Relaxed crystal structures

Cu2BeSnS4 (I-42m), relaxed in HSE06:
{"group": "I-42m", "cell": {"a": 5.219, "c": 10.861}, "sites": [["Cu", "4d", 0, 0.5, 0.25], ["Be", "2a", 0, 0, 0], ["Sn", "2b", 0, 0, 0.5], ["S", "8i", 0.2254, 0.2254, 0.1225]]}

Cu2BeSnS4 (I-4), relaxed in HSE06:
{"group": "I-4", "cell": {"a": 5.34, "c": 10.42}, "sites": [["Cu", "2a", 0, 0, 0], ["Sn", "2b", 0, 0, 0.5], ["Cu", "2c", 0, 0.5, 0.25], ["Be", "2d", 0, 0.5, 0.75], ["S", "8g", 0.2596, 0.2251, 0.1363]]}

Ag2CuAsSe4 (I-4), relaxed in HSE06:
{"group": "I-4", "cell": {"a": 5.996, "c": 10.97}, "sites": [["Ag", "2a", 0, 0, 0], ["Ag", "2c", 0, 0.5, 0.25], ["Cu", "2b", 0, 0, 0.5], ["As", "2d", 0, 0.5, 0.75], ["Se", "8g", 0.2105, 0.2591, 0.6243]]}

Cu2MgIn2S5 (C2221), relaxed in HSE06:
{"group": "C222_1", "cell": {"a": 27.974, "b": 5.589, "c": 5.571}, "sites": [["Cu", "4a", 0.0496, 0, 0], ["Cu", "4a", 0.6497, 0, 0], ["Mg", "4a", 0.2502, 0, 0], ["In", "4a", 0.4503, 0, 0], ["In", "4a", 0.8514, 0, 0], ["S", "4b", 0, 0.2299, 0.25], ["S", "8c", 0.0993, 0.2503, 0.7709], ["S", "8c", 0.1987, 0.2578, 0.2413]]}

Cu2CdSnTe3Se (Cm), relaxed in HSE06:
{"group": "Cm", "cell": {"a": 8.722, "b": 8.766, "c": 7.447, "beta": 125.36}, "sites": [["Cu", "4b", 0, 0.2367, 0], ["Cd", "2a", 0.4831, 0, 0.4788], ["Sn", "2a", 0.003, 0, 0.4834], ["Te", "2a", 0.6126, 0, 0.205], ["Te", "4b", 0.1352, 0.2468, 0.7675], ["Se", "2a", 0.1046, 0, 0.2178]]}

CuHg2GaS4 (I-42m), relaxed in HSE06:
{"group": "I-42m", "cell": {"a": 5.603, "c": 11.342}, "sites": [["Hg", "4d", 0, 0.5, 0.25], ["Cu", "2a", 0, 0, 0], ["Ga", "2b", 0, 0, 0.5], ["S", "8i", 0.2543, 0.2543, 0.1087]]}
